Relaxed surfaces of BaIrO3 (Pnma)

Miller indices refer to the conventional cell with roughly a = 5.2 Å, b = 5.8 Å, c = 9.9 Å. A slab's termination, or an adsorbate's site, needn't be the most stable one. Unless it was free, the lattice is the bulk crystal's, which may come from another functional.

A (012) slab (12 Ba, 12 Ir and 36 O atoms, net moment 3.5 μB), relaxed in r2SCAN:
60
Lattice="5.1768 0 0 0 15.2538 0 0 0 28.1679" pbc="T T F"
O 3.424 0.987 8.095
O 0.834 2.615 8.385
Ba 3.886 13.69 8.994
O 0.811 0.059 9.227
Ir 2.127 1.563 9.459
Ir 4.712 1.599 9.468
O 3.399 3.104 9.79
O 4.307 11.03 9.823
Ba 1.196 4.634 10.145
O 1.745 12.623 10.172
O 3.416 0.558 10.662
Ba 3.891 8.454 10.792
O 0.831 2.126 10.951
O 1.739 9.966 11.06
Ir 0.444 11.519 11.266
Ir 3.016 11.529 11.299
O 3.412 5.617 11.434
O 4.335 13.071 11.558
O 0.82 7.084 11.712
Ba 1.288 14.77 12.053
O 4.34 10.46 12.446
Ba 3.856 2.725 12.618
O 0.819 4.52 12.74
O 1.718 12.024 12.772
Ir 2.12 6.095 12.96
Ir 4.706 6.082 12.962
O 3.407 7.64 13.257
O 4.356 0.145 13.711
Ba 1.279 9.354 13.795
O 1.773 1.633 13.983
O 3.404 5.089 14.185
Ba 3.898 12.622 14.373
O 0.821 6.578 14.457
O 1.77 14.336 14.911
Ir 0.471 0.641 15.206
Ir 3.057 0.628 15.208
O 4.358 2.203 15.428
O 3.459 9.952 15.396
Ba 1.321 3.998 15.55
O 0.837 11.516 15.722
Ba 3.889 7.207 16.115
O 4.357 14.892 16.456
O 0.842 8.905 16.61
O 1.764 1.106 16.734
Ir 2.16 10.448 16.869
Ir 4.733 10.458 16.902
O 3.438 12.01 17.108
O 4.346 4.596 17.217
Ba 1.286 13.522 17.376
O 1.761 6.165 17.506
Ba 3.981 2.089 18.023
O 3.431 9.354 17.996
O 0.87 10.947 18.345
O 1.777 3.619 18.378
Ir 0.465 5.124 18.7
Ir 3.049 5.16 18.709
O 4.366 6.664 18.941
Ba 1.291 8.286 19.174
O 4.343 4.107 19.783
O 1.752 5.735 20.073
